Relaxed structures: Fm-3m Al(100) on Fd-3m Pd13Te3(100)

10 cells of Al(100) on 1 of Pd13Te3(100), with [021] along [011]; the film is strained by +1.3% and +1.3% in the plane and −1.3% along its normal. The learned potential PET-MAD placed the film on the substrate, for up to three pairs of terminations. DFT then relaxed up to 6 Å on each side of the interface, with the rest of the substrate held and the rest of the film rigid, and the same atoms of each slab alone.

The interface (Al60Pd52Te12), relaxed in r2SCAN+rVV10:
124
Lattice="9.0118 0 0 0 9.0118 0 0 0 38.4" pbc="T T F"
Te 2.148 0.003 7.646
Te 6.858 0.021 7.641
Pd 4.503 2.647 7.617
Pd 4.51 6.361 7.619
Pd 9.004 2.273 7.784
Pd 2.358 4.508 7.816
Pd 6.649 4.506 7.818
Pd 0.021 6.709 7.785
Te 9.008 4.493 8.967
Pd 4.508 0.005 9.106
Pd 2.358 2.109 9.233
Pd 6.644 2.113 9.242
Pd 2.37 6.904 9.233
Pd 6.66 6.912 9.22
Pd 9.009 9.001 9.187
Pd 4.504 4.505 9.536
Pd 1.96 4.505 10.657
Pd 7.048 4.512 10.659
Te 4.502 2.21 10.811
Pd 9.011 2.273 10.82
Pd 0.003 6.735 10.822
Te 4.513 6.804 10.804
Pd 2.093 9.01 10.961
Pd 6.917 9.011 10.962
Pd 4.504 0 12.265
Te 0 0 12.392
Pd 2.368 2.368 12.392
Pd 6.644 2.368 12.392
Pd 4.506 4.506 12.392
Pd 2.368 6.644 12.392
Pd 6.644 6.644 12.392
Pd 0 4.506 12.554
Pd 6.665 -0.001 13.926
Pd 0 2.064 13.851
Te 6.832 4.484 13.944
Pd 0 6.948 13.851
Te 2.217 4.55 13.963
Pd 4.507 6.957 14.058
Pd 2.168 8.957 14.145
Pd 4.45 1.848 14.181
Pd 4.54 4.425 15.2
Pd 6.757 2.291 15.514
Pd 0.032 4.63 15.541
Pd 6.818 6.675 15.466
Pd 2.165 2.486 15.598
Pd 8.65 0.052 15.708
Te 4.27 8.745 15.84
Pd 2.461 6.482 15.925
Te 0.03 6.878 16.942
Te 8.932 2.346 16.953
Pd 4.498 1.972 17.084
Pd 2.001 0.155 17.183
Pd 6.627 4.481 17.199
Pd 5.163 6.948 17.584
Te 4.018 4.564 17.691
Pd 6.401 0.212 19.127
Pd 7.384 6.46 19.151
Pd 0.155 1.081 19.289
Pd 2.82 2.056 19.323
Pd 8.289 3.756 19.314
Pd 1.069 7.437 19.337
Pd 3.687 8.406 19.267
Pd 5.556 2.965 19.384
Pd 1.959 4.757 19.387
Al 5.527 7.355 20.578
Al 4.665 1.093 20.803
Al 7.345 1.957 20.833
Al 6.462 4.764 20.804
Al 2.899 6.557 20.83
Al 8.174 8.299 20.771
Al 1.936 0.237 20.876
Al 1.042 2.912 20.895
Al 3.75 3.837 20.909
Al 0.114 5.623 20.857
Al 4.668 5.655 22.748
Al 6.429 0.168 22.786
Al 0.119 1.094 22.822
Al 2.859 2.017 22.832
Al 5.557 2.897 22.803
Al 8.226 3.814 22.813
Al 1.931 4.732 22.827
Al 7.341 6.529 22.801
Al 1.038 7.423 22.798
Al 3.76 8.327 22.805
Al 1.948 0.205 24.806
Al 4.644 1.116 24.811
Al 7.343 2.006 24.813
Al 1.036 2.909 24.807
Al 3.746 3.832 24.791
Al 6.43 4.715 24.795
Al 0.12 5.617 24.807
Al 2.844 6.519 24.796
Al 5.541 7.409 24.793
Al 8.249 8.315 24.806
Al 6.445 0.209 26.778
Al 0.137 1.111 26.778
Al 2.84 2.012 26.778
Al 5.544 2.913 26.778
Al 8.247 3.814 26.778
Al 1.939 4.715 26.778
Al 4.643 5.617 26.778
Al 7.346 6.518 26.778
Al 1.038 7.419 26.778
Al 3.741 8.32 26.778
Al 1.937 0.208 28.77
Al 4.64 1.109 28.77
Al 7.344 2.011 28.77
Al 1.036 2.912 28.77
Al 3.739 3.813 28.77
Al 6.443 4.714 28.77
Al 0.134 5.615 28.77
Al 2.838 6.517 28.77
Al 5.541 7.418 28.77
Al 8.245 8.319 28.77
Al 6.443 0.207 30.779
Al 0.134 1.109 30.779
Al 2.838 2.01 30.779
Al 5.541 2.911 30.779
Al 8.245 3.812 30.779
Al 1.937 4.713 30.779
Al 4.64 5.614 30.779
Al 7.344 6.516 30.779
Al 1.036 7.417 30.779
Al 3.739 8.318 30.779

The strained slab of Fm-3m Al(100) alone (Al60), relaxed in r2SCAN+rVV10:
60
Lattice="9.0118 0 0 0 9.0118 0 0 0 23.04" pbc="T T F"
Al 1.937 0.202 6.592
Al 4.641 1.103 6.592
Al 7.344 2.004 6.592
Al 1.036 2.905 6.592
Al 3.739 3.807 6.592
Al 6.443 4.708 6.592
Al 0.135 5.609 6.592
Al 2.838 6.51 6.592
Al 5.542 7.411 6.592
Al 8.245 8.312 6.592
Al 6.443 0.202 8.553
Al 0.135 1.103 8.553
Al 2.838 2.005 8.553
Al 5.542 2.906 8.553
Al 8.245 3.807 8.553
Al 1.937 4.708 8.553
Al 4.641 5.609 8.553
Al 7.344 6.51 8.553
Al 1.036 7.412 8.553
Al 3.74 8.313 8.553
Al 1.938 0.203 10.557
Al 4.641 1.104 10.557
Al 7.345 2.005 10.557
Al 1.036 2.906 10.557
Al 3.74 3.807 10.557
Al 6.443 4.708 10.557
Al 0.135 5.609 10.557
Al 2.839 6.511 10.557
Al 5.542 7.412 10.557
Al 8.246 8.313 10.557
Al 6.444 0.203 12.519
Al 0.135 1.104 12.519
Al 2.839 2.005 12.519
Al 5.542 2.906 12.519
Al 8.246 3.807 12.519
Al 1.938 4.709 12.519
Al 4.641 5.61 12.519
Al 7.345 6.511 12.519
Al 1.036 7.412 12.519
Al 3.74 8.313 12.519
Al 1.935 0.202 14.511
Al 4.639 1.103 14.511
Al 7.342 2.004 14.511
Al 1.034 2.905 14.511
Al 3.738 3.806 14.511
Al 6.441 4.707 14.511
Al 0.133 5.609 14.511
Al 2.837 6.51 14.511
Al 5.54 7.411 14.511
Al 8.244 8.312 14.511
Al 6.441 0.201 16.52
Al 0.133 1.102 16.52
Al 2.837 2.003 16.52
Al 5.54 2.904 16.52
Al 8.244 3.805 16.52
Al 1.935 4.707 16.52
Al 4.639 5.608 16.52
Al 7.342 6.509 16.52
Al 1.034 7.41 16.52
Al 3.738 8.311 16.52

The interface (Al60Pd52Te12), relaxed in r2SCAN+rVV10:
124
Lattice="9.0118 0 0 0 9.0118 0 0 0 38.4" pbc="T T F"
Te 6.813 0.006 7.381
Pd 4.476 6.573 7.508
Pd 2.537 4.554 7.617
Pd 0.064 2.991 8.022
Te 0.123 5.572 8.176
Pd 0.062 0.182 8.712
Pd 6.813 6.839 8.838
Pd 6.667 2.115 8.905
Pd 2.214 7.044 8.865
Pd 4.547 8.989 8.932
Pd 2.41 2.116 8.958
Pd 4.861 4.412 9.118
Pd 7.494 4.458 9.998
Pd 1.622 4.483 10.147
Te 4.452 6.706 10.318
Te 4.508 2.192 10.411
Pd 0.008 6.855 10.536
Pd 2.111 0.034 10.611
Pd 0.035 2.181 10.581
Pd 6.955 8.99 10.608
Pd 6.612 6.542 11.921
Pd 4.525 8.968 11.891
Pd 2.389 2.443 11.993
Pd 6.649 2.452 11.953
Pd 2.374 6.585 11.974
Te 0.003 0.004 12.057
Pd 4.491 4.496 12.056
Pd 9.002 4.512 12.25
Pd 0 2.064 13.466
Pd 0 6.948 13.466
Pd 2.253 0 13.6
Pd 6.759 0 13.6
Te 2.253 4.506 13.6
Te 6.759 4.506 13.6
Pd 4.506 2.064 13.734
Pd 4.506 6.948 13.734
Pd 4.494 4.52 15.002
Pd 2.106 2.377 15.089
Pd 6.851 2.404 15.109
Pd 0.028 4.419 15.131
Pd 2.231 6.51 15.2
Pd 6.815 6.507 15.299
Pd 8.883 0.253 15.433
Te 5.111 0.08 15.537
Pd 2.488 8.978 16.258
Te 0.078 6.955 16.639
Pd 4.074 2.121 16.914
Pd 4.395 6.897 16.948
Te 0.267 2.391 17.067
Pd 2.326 4.338 17.12
Pd 6.957 8.45 17.372
Te 5.208 4.467 17.459
Pd 7.86 4.851 17.569
Pd 6.672 2.191 17.763
Te 2.799 8.218 18.696
Pd 1.894 1.925 19.321
Pd 6.324 6.463 19.434
Pd 0.07 7.304 19.396
Pd 5.307 0.153 19.473
Pd 0.906 4.611 19.546
Pd 3.585 5.607 19.474
Pd 8.173 0.959 19.597
Pd 4.537 2.871 19.62
Pd 7.228 3.716 19.963
Al 7.216 8.2 21.015
Al 0.955 0.086 21.052
Al 3.566 1.054 21.108
Al 6.275 1.803 21.136
Al 0.157 2.741 21.103
Al 2.707 3.744 21.066
Al 8.168 5.645 21.09
Al 1.81 6.422 21.098
Al 4.538 7.358 21.096
Al 5.344 4.742 21.169
Al 7.235 3.721 22.978
Al 2.704 8.231 23.015
Al 5.41 0.111 23.092
Al 8.146 0.989 23.057
Al 1.823 1.929 23.108
Al 4.497 2.827 23.084
Al 0.923 4.639 23.079
Al 3.594 5.538 23.109
Al 6.313 6.462 23.102
Al -0.001 7.339 23.09
Al 0.923 0.138 25.069
Al 3.63 1.01 25.076
Al 6.328 1.934 25.064
Al 9.004 2.836 25.065
Al 2.703 3.729 25.095
Al 5.422 4.607 25.076
Al 8.098 5.524 25.074
Al 1.787 6.446 25.077
Al 4.5 7.314 25.087
Al 7.218 8.241 25.094
Al 5.414 0.12 27.05
Al 8.118 1.021 27.05
Al 1.809 1.922 27.05
Al 4.513 2.823 27.05
Al 7.216 3.724 27.05
Al 0.908 4.626 27.05
Al 3.612 5.527 27.05
Al 6.315 6.428 27.05
Al 0.007 7.329 27.05
Al 2.711 8.23 27.05
Al 0.906 0.119 29.042
Al 3.609 1.02 29.042
Al 6.313 1.921 29.042
Al 0.005 2.822 29.042
Al 2.708 3.723 29.042
Al 5.412 4.625 29.042
Al 8.115 5.526 29.042
Al 1.807 6.427 29.042
Al 4.511 7.328 29.042
Al 7.214 8.229 29.042
Al 5.412 0.118 31.051
Al 8.115 1.019 31.051
Al 1.807 1.92 31.051
Al 4.511 2.821 31.051
Al 7.214 3.722 31.051
Al 0.906 4.624 31.051
Al 3.609 5.525 31.051
Al 6.313 6.426 31.051
Al 0.005 7.327 31.051
Al 2.708 8.228 31.051
